Relaxed surfaces of CaNi3ZnC (P6/mmm)

Miller indices refer to the conventional cell with roughly a = 5.2 Å, c = 6.7 Å. A slab's termination, or an adsorbate's site, needn't be the most stable one. Unless it was free, the lattice is the bulk crystal's, which may come from another functional.

A (10-10) slab with O added as an adsorbate (8 C, 8 Ca, 24 Ni, 1 O and 8 Zn atoms), relaxed in r2SCAN with the first 24 atoms held:
49
Lattice="5.1437 6.5857 0 -5.1437 6.5857 0 0 0 22.4443" pbc="T T F"
Zn -2.572 6.586 6.446
Zn 2.572 6.586 6.446
C -2.572 3.293 6.559
C 2.572 3.293 6.559
Ni -1.293 2.077 7.006
Ni 1.293 2.077 7.006
Ni -1.293 4.509 7.006
Ni 1.293 4.509 7.006
Ni -1.293 8.663 7.006
Ni 1.293 8.663 7.006
Ni -1.293 11.095 7.006
Ni 1.293 11.095 7.006
Zn 0 0 7.536
Zn 0 6.586 7.536
C 0 3.293 7.741
C 0 9.879 7.741
Ni 0 2.048 9.23
Ca -2.572 3.293 9.23
Ca 2.572 3.293 9.23
Ni 0 4.538 9.23
Ca -2.572 6.586 9.23
Ca 2.572 6.586 9.23
Ni 0 8.633 9.23
Ni 0 11.124 9.23
C 0.014 3.296 10.698
Zn 0.007 6.585 10.688
C 0.017 9.879 10.693
Zn 0.005 0.012 10.796
Ni 1.284 2.077 11.447
Ni -1.237 2.073 11.49
Ni -1.231 4.534 11.494
Ni 1.26 4.531 11.477
Ni -1.244 8.631 11.518
Ni 1.268 8.63 11.452
Ni -1.24 11.112 11.454
Ni 1.27 11.126 11.457
Zn -2.551 6.574 12.146
Zn 2.672 6.61 12.196
C -2.532 9.892 12.244
C 2.576 9.871 12.226
Ni 2.552 4.639 13.532
Ni -2.575 4.534 13.564
Ca 0.077 6.558 13.587
Ni -2.667 8.556 13.575
Ni 2.529 8.625 13.575
Ca -5.07 6.633 13.898
Ca -0.076 9.878 13.904
Ca -0.034 3.298 14.421
O 1.183 1.626 14.8

A (10-10) slab with O added as an adsorbate (8 C, 8 Ca, 24 Ni, 1 O and 8 Zn atoms), relaxed in r2SCAN with the first 24 atoms held:
49
Lattice="5.1437 6.5857 0 -5.1437 6.5857 0 0 0 22.4443" pbc="T T F"
Zn -2.572 6.586 6.446
Zn 2.572 6.586 6.446
C -2.572 3.293 6.559
C 2.572 3.293 6.559
Ni -1.293 2.077 7.006
Ni 1.293 2.077 7.006
Ni -1.293 4.509 7.006
Ni 1.293 4.509 7.006
Ni -1.293 8.663 7.006
Ni 1.293 8.663 7.006
Ni -1.293 11.095 7.006
Ni 1.293 11.095 7.006
Zn 0 0 7.536
Zn 0 6.586 7.536
C 0 3.293 7.741
C 0 9.879 7.741
Ni 0 2.048 9.23
Ca -2.572 3.293 9.23
Ca 2.572 3.293 9.23
Ni 0 4.538 9.23
Ca -2.572 6.586 9.23
Ca 2.572 6.586 9.23
Ni 0 8.633 9.23
Ni 0 11.124 9.23
C 0 3.293 10.712
C 0 9.879 10.712
Zn 0.017 6.586 10.769
Zn 5.126 6.586 10.769
Ni -1.268 2.053 11.475
Ni 1.264 2.059 11.471
Ni -1.264 4.527 11.471
Ni 1.268 4.533 11.475
Ni -1.264 8.645 11.471
Ni 1.268 8.638 11.475
Ni -1.268 11.119 11.475
Ni 1.264 11.113 11.471
Zn -2.572 6.586 11.954
C -2.572 3.318 12.334
Zn 2.572 6.586 12.299
C -2.572 9.853 12.334
Ni 2.572 4.571 13.606
Ni -2.572 4.697 13.588
Ni -2.572 8.475 13.588
Ni 2.572 8.6 13.606
Ca -4.891 6.586 13.785
Ca -0.253 6.586 13.785
Ca 0 3.293 13.86
Ca 0 9.879 13.86
O -2.572 6.586 14.146

A (10-10) slab (8 C, 8 Ca, 24 Ni and 8 Zn atoms), relaxed in r2SCAN with the first 24 atoms held:
48
Lattice="5.1437 6.5857 0 -5.1437 6.5857 0 0 0 22.4443" pbc="T T F"
Zn -2.572 6.586 6.446
Zn 2.572 6.586 6.446
C -2.572 3.293 6.559
C 2.572 3.293 6.559
Ni -1.293 2.077 7.006
Ni 1.293 2.077 7.006
Ni -1.293 4.509 7.006
Ni 1.293 4.509 7.006
Ni -1.293 8.663 7.006
Ni 1.293 8.663 7.006
Ni -1.293 11.095 7.006
Ni 1.293 11.095 7.006
Zn 0 0 7.536
Zn 0 6.586 7.536
C 0 3.293 7.741
C 0 9.879 7.741
Ni 0 2.048 9.23
Ca -2.572 3.293 9.23
Ca 2.572 3.293 9.23
Ni 0 4.538 9.23
Ca -2.572 6.586 9.23
Ca 2.572 6.586 9.23
Ni 0 8.633 9.23
Ni 0 11.124 9.23
Zn 0 0 10.728
C 0 3.293 10.702
Zn 0 6.586 10.729
C 0 9.878 10.704
Ni -1.255 2.053 11.471
Ni 1.256 2.053 11.471
Ni -1.255 4.533 11.471
Ni 1.256 4.533 11.471
Ni -1.258 8.639 11.471
Ni 1.257 8.639 11.471
Ni -1.257 11.118 11.471
Ni 1.257 11.118 11.471
Zn -2.572 6.585 12.196
Zn 2.571 6.586 12.196
C -2.571 3.293 12.267
C 2.571 3.292 12.269
Ni -2.571 4.591 13.575
Ni 2.572 4.592 13.575
Ni -2.572 8.578 13.575
Ni 2.573 8.581 13.575
Ca -0.001 6.586 13.687
Ca 5.143 6.585 13.686
Ca 0.003 3.293 13.988
Ca -0.005 9.878 13.988

A (10-11) slab with C added as an adsorbate (13 C, 12 Ca, 36 Ni and 12 Zn atoms), relaxed in r2SCAN with the first 37 atoms held:
73
Lattice="8.3564 0 0 -3.1662 9.7881 0 0 0 26.0893" pbc="T T F"
Ca 2.356 0.769 6.117
Zn 5.171 4.334 6.911
Zn 3.551 9.305 6.902
Ni 2.808 3.51 7.137
Ni 1.144 8.583 7.133
Ni -0.677 3.839 7.442
Ni -1.459 6.253 7.415
Ni 0.031 1.374 7.502
C 1.013 2.988 7.513
Ca 3.216 6.454 7.536
C -0.618 7.947 7.499
Ni -2.352 8.71 7.471
Ca 5.151 1.666 8.057
C -0.546 5.227 8.717
C 1.003 0.322 8.754
Ni 2.023 1.961 8.836
Ni 1.229 4.474 8.772
Ni 0.423 6.887 8.776
Ni -0.398 9.352 8.838
Ni 6.044 4.618 9.237
Ni 4.408 9.566 9.277
Zn 3.615 3.934 9.358
Zn 2.055 8.715 9.358
Ca -2.294 7.342 9.834
Ca -0.55 2.541 9.95
Zn 2.105 6.086 10.458
Zn 3.608 1.166 10.586
Ni -0.363 5.308 10.648
Ni 1.193 0.36 10.67
Ni 6.008 0.603 11.091
Ni 5.222 3.049 11.093
Ni 4.428 5.465 11.136
Ni 3.627 7.932 11.129
C 6.222 4.721 11.156
C 4.611 9.595 11.196
Ca 0.391 8.185 11.749
Ca 2.074 3.425 11.841
C 6.207 2.016 12.391
C 4.61 6.892 12.423
Ni -0.377 1.226 12.498
Ni -1.168 3.679 12.466
Ni -1.966 6.13 12.457
Ni -2.746 8.562 12.482
Ni 4.415 1.467 12.911
Ni 2.836 6.297 12.933
Zn 2.025 0.659 13.017
Zn 0.376 5.516 13.14
Ca 3.034 9.07 13.625
Ca 4.73 4.247 13.806
Zn -1.142 7.671 14.208
Ni 6.384 2.053 14.298
Zn 0.41 2.894 14.256
Ni 4.804 7.006 14.332
C 4.636 1.451 14.818
Ni 2.857 2.205 14.813
C 3.021 6.411 14.848
Ni 1.249 7.129 14.802
Ni 0.458 9.613 14.757
Ni 2.053 4.735 14.873
Ca 0.537 0.157 15.572
Ni 5.622 0.401 16.065
Ca -0.765 5.143 16.052
Ni 3.167 7.792 16.129
C 1.446 8.582 16.097
Ni 4.822 2.739 16.219
C 3.107 3.83 16.218
Ni 3.994 5.475 16.156
Ni -0.352 8.024 16.433
Ni 1.145 2.892 16.512
Zn 7.209 2.25 16.677
Zn 5.678 7.298 16.68
C 2.992 2.727 17.003
Ca 3.501 0.529 17.795

A (10-11) slab with C added as an adsorbate (13 C, 12 Ca, 36 Ni and 12 Zn atoms), relaxed in r2SCAN with the first 37 atoms held:
73
Lattice="8.3564 0 0 -3.1662 9.7881 0 0 0 26.0893" pbc="T T F"
Ca 2.356 0.769 6.117
Zn 5.171 4.334 6.911
Zn 3.551 9.305 6.902
Ni 2.808 3.51 7.137
Ni 1.144 8.583 7.133
Ni -0.677 3.839 7.442
Ni -1.459 6.253 7.415
Ni 0.031 1.374 7.502
C 1.013 2.988 7.513
Ca 3.216 6.454 7.536
C -0.618 7.947 7.499
Ni -2.352 8.71 7.471
Ca 5.151 1.666 8.057
C -0.546 5.227 8.717
C 1.003 0.322 8.754
Ni 2.023 1.961 8.836
Ni 1.229 4.474 8.772
Ni 0.423 6.887 8.776
Ni -0.398 9.352 8.838
Ni 6.044 4.618 9.237
Ni 4.408 9.566 9.277
Zn 3.615 3.934 9.358
Zn 2.055 8.715 9.358
Ca -2.294 7.342 9.834
Ca -0.55 2.541 9.95
Zn 2.105 6.086 10.458
Zn 3.608 1.166 10.586
Ni -0.363 5.308 10.648
Ni 1.193 0.36 10.67
Ni 6.008 0.603 11.091
Ni 5.222 3.049 11.093
Ni 4.428 5.465 11.136
Ni 3.627 7.932 11.129
C 6.222 4.721 11.156
C 4.611 9.595 11.196
Ca 0.391 8.185 11.749
Ca 2.074 3.425 11.841
C 6.214 2.02 12.38
Ni -1.145 3.663 12.422
Ni -1.971 6.176 12.423
C 4.598 6.891 12.433
Ni -0.366 1.214 12.498
Ni -2.767 8.565 12.502
Ni 4.456 1.453 12.94
Ni 2.818 6.301 12.897
Zn 2.027 0.66 13.035
Zn 0.316 5.49 13.162
Ca 3.001 9.11 13.674
Ca 4.892 4.32 13.813
Zn 0.412 2.916 14.241
Zn -1.183 7.644 14.248
Ni 6.446 2.052 14.284
Ni 4.694 7.053 14.349
Ni 1.214 7.166 14.642
Ni 2.104 4.678 14.7
Ni 0.446 9.599 14.743
Ni 2.916 2.211 14.763
C 2.94 6.405 14.847
C 4.683 1.433 14.879
Ca 0.469 0.098 15.671
Ni 4.815 2.919 16.105
C 3.092 3.679 16.068
Ni 3.868 5.386 16.149
Ni 5.912 0.735 16.211
Ni 3.078 7.752 16.224
Ni 1.405 2.969 16.44
Zn 5.977 6.681 16.404
Ni -0.283 7.968 16.418
Zn 7.335 2.849 16.504
Ca 0.909 5.629 17.137
C 1.311 8.221 17.307
C 2.244 9.154 17.254
Ca 3.432 0.93 17.52

A (10-11) slab with O added as an adsorbate (12 C, 12 Ca, 36 Ni, 1 O and 12 Zn atoms), relaxed in r2SCAN with the first 37 atoms held:
73
Lattice="8.3564 0 0 -3.1662 9.7881 0 0 0 26.0893" pbc="T T F"
Ca 2.356 0.769 6.117
Zn 5.171 4.334 6.911
Zn 3.551 9.305 6.902
Ni 2.808 3.51 7.137
Ni 1.144 8.583 7.133
Ni -0.677 3.839 7.442
Ni -1.459 6.253 7.415
Ni 0.031 1.374 7.502
C 1.013 2.988 7.513
Ca 3.216 6.454 7.536
C -0.618 7.947 7.499
Ni -2.352 8.71 7.471
Ca 5.151 1.666 8.057
C -0.546 5.227 8.717
C 1.003 0.322 8.754
Ni 2.023 1.961 8.836
Ni 1.229 4.474 8.772
Ni 0.423 6.887 8.776
Ni -0.398 9.352 8.838
Ni 6.044 4.618 9.237
Ni 4.408 9.566 9.277
Zn 3.615 3.934 9.358
Zn 2.055 8.715 9.358
Ca -2.294 7.342 9.834
Ca -0.55 2.541 9.95
Zn 2.105 6.086 10.458
Zn 3.608 1.166 10.586
Ni -0.363 5.308 10.648
Ni 1.193 0.36 10.67
Ni 6.008 0.603 11.091
Ni 5.222 3.049 11.093
Ni 4.428 5.465 11.136
Ni 3.627 7.932 11.129
C 6.222 4.721 11.156
C 4.611 9.595 11.196
Ca 0.391 8.185 11.749
Ca 2.074 3.425 11.841
C 6.206 2.012 12.415
C 4.599 6.891 12.427
Ni -0.385 1.216 12.502
Ni -1.174 3.678 12.468
Ni -1.967 6.139 12.461
Ni -2.761 8.559 12.491
Ni 4.446 1.455 12.931
Ni 2.823 6.301 12.929
Zn 2.007 0.655 13.024
Zn 0.372 5.526 13.089
Ca 2.995 9.077 13.649
Ca 4.731 4.252 13.745
Zn 0.428 2.892 14.188
Zn -1.163 7.694 14.217
Ni 4.773 6.992 14.344
Ni 6.416 2.052 14.353
Ni 2.896 2.272 14.741
C 4.617 1.479 14.844
Ni 2.021 4.739 14.798
Ni 1.223 7.128 14.788
Ni 0.413 9.638 14.766
C 3.008 6.401 14.852
Ca 0.408 0.108 15.565
Ca -0.846 5.101 15.901
C 3.104 3.714 16.028
Ni 5.49 0.426 16.138
Ni 3.116 7.76 16.146
C 1.414 8.585 16.079
Ni 4.787 2.872 16.171
Ni 3.936 5.383 16.151
Ni 1.37 3.056 16.411
Ni -0.358 8.029 16.441
Zn 5.656 7.229 16.693
Zn 7.169 2.142 16.81
O 0.701 1.565 17.292
Ca 2.86 0.925 17.564

A (10-11) slab with O added as an adsorbate (12 C, 12 Ca, 36 Ni, 1 O and 12 Zn atoms), relaxed in r2SCAN with the first 37 atoms held:
73
Lattice="8.3564 0 0 -3.1662 9.7881 0 0 0 26.0893" pbc="T T F"
Ca 2.356 0.769 6.117
Zn 5.171 4.334 6.911
Zn 3.551 9.305 6.902
Ni 2.808 3.51 7.137
Ni 1.144 8.583 7.133
Ni -0.677 3.839 7.442
Ni -1.459 6.253 7.415
Ni 0.031 1.374 7.502
C 1.013 2.988 7.513
Ca 3.216 6.454 7.536
C -0.618 7.947 7.499
Ni -2.352 8.71 7.471
Ca 5.151 1.666 8.057
C -0.546 5.227 8.717
C 1.003 0.322 8.754
Ni 2.023 1.961 8.836
Ni 1.229 4.474 8.772
Ni 0.423 6.887 8.776
Ni -0.398 9.352 8.838
Ni 6.044 4.618 9.237
Ni 4.408 9.566 9.277
Zn 3.615 3.934 9.358
Zn 2.055 8.715 9.358
Ca -2.294 7.342 9.834
Ca -0.55 2.541 9.95
Zn 2.105 6.086 10.458
Zn 3.608 1.166 10.586
Ni -0.363 5.308 10.648
Ni 1.193 0.36 10.67
Ni 6.008 0.603 11.091
Ni 5.222 3.049 11.093
Ni 4.428 5.465 11.136
Ni 3.627 7.932 11.129
C 6.222 4.721 11.156
C 4.611 9.595 11.196
Ca 0.391 8.185 11.749
Ca 2.074 3.425 11.841
C 6.209 2.016 12.387
Ni -1.161 3.675 12.443
Ni -1.965 6.152 12.447
C 4.597 6.887 12.448
Ni -0.374 1.216 12.5
Ni -2.76 8.561 12.505
Ni 4.433 1.46 12.917
Ni 2.833 6.294 12.944
Zn 2.021 0.654 13.003
Zn 0.323 5.515 13.176
Ca 3.008 9.075 13.627
Ca 4.785 4.286 13.771
Zn 0.373 2.916 14.245
Zn -1.126 7.685 14.227
Ni 6.41 2.044 14.298
Ni 4.771 7.001 14.365
Ni 2.856 2.26 14.739
C 4.625 1.52 14.825
Ni 2.013 4.703 14.799
Ni 1.248 7.15 14.806
Ni 0.427 9.658 14.767
C 2.982 6.362 14.867
Ca 0.478 0.14 15.522
C 1.486 8.665 16.028
Ni 5.617 0.478 16.071
Ni 4.82 2.92 16.108
C 3.05 3.631 16.102
Ni 3.13 7.781 16.141
Ni 3.828 5.326 16.188
Ca -0.719 5.217 16.342
Ni 1.301 2.989 16.457
Ni -0.224 8.122 16.532
Zn 7.275 2.299 16.669
Zn 5.344 7.143 16.857
Ca 3.321 1.167 17.474
O -1.267 7.007 17.5

A (10-11) slab (12 C, 12 Ca, 36 Ni and 12 Zn atoms), relaxed in r2SCAN with the first 37 atoms held:
72
Lattice="8.3564 0 0 -3.1662 9.7881 0 0 0 26.0893" pbc="T T F"
Ca 2.356 0.769 6.117
Zn 5.171 4.334 6.911
Zn 3.551 9.305 6.902
Ni 2.808 3.51 7.137
Ni 1.144 8.583 7.133
Ni -0.677 3.839 7.442
Ni -1.459 6.253 7.415
Ni 0.031 1.374 7.502
C 1.013 2.988 7.513
Ca 3.216 6.454 7.536
C -0.618 7.947 7.499
Ni -2.352 8.71 7.471
Ca 5.151 1.666 8.057
C -0.546 5.227 8.717
C 1.003 0.322 8.754
Ni 2.023 1.961 8.836
Ni 1.229 4.474 8.772
Ni 0.423 6.887 8.776
Ni -0.398 9.352 8.838
Ni 6.044 4.618 9.237
Ni 4.408 9.566 9.277
Zn 3.615 3.934 9.358
Zn 2.055 8.715 9.358
Ca -2.294 7.342 9.834
Ca -0.55 2.541 9.95
Zn 2.105 6.086 10.458
Zn 3.608 1.166 10.586
Ni -0.363 5.308 10.648
Ni 1.193 0.36 10.67
Ni 6.008 0.603 11.091
Ni 5.222 3.049 11.093
Ni 4.428 5.465 11.136
Ni 3.627 7.932 11.129
C 6.222 4.721 11.156
C 4.611 9.595 11.196
Ca 0.391 8.185 11.749
Ca 2.074 3.425 11.841
C 6.208 2.015 12.396
C 4.599 6.889 12.433
Ni -0.379 1.218 12.5
Ni -1.163 3.678 12.461
Ni -1.965 6.143 12.456
Ni -2.757 8.56 12.496
Ni 4.438 1.46 12.92
Ni 2.829 6.301 12.941
Zn 2.023 0.656 13.003
Zn 0.362 5.523 13.129
Ca 3.015 9.068 13.641
Ca 4.753 4.265 13.756
Zn 0.412 2.891 14.23
Zn -1.15 7.675 14.232
Ni 6.411 2.048 14.315
Ni 4.779 6.992 14.353
C 4.628 1.498 14.836
Ni 2.86 2.254 14.752
Ni 2.041 4.723 14.815
Ni 1.236 7.134 14.814
Ni 0.441 9.646 14.753
C 3.012 6.383 14.874
Ca 0.483 0.154 15.531
Ca -0.758 5.15 16.049
Ni 5.599 0.446 16.088
Ni 4.815 2.899 16.12
C 3.083 3.663 16.086
Ni 3.141 7.769 16.148
C 1.454 8.619 16.073
Ni 3.926 5.356 16.174
Ni 1.321 3.026 16.459
Ni -0.34 8.096 16.454
Zn 7.272 2.3 16.689
Zn 5.651 7.275 16.678
Ca 3.273 1.047 17.47
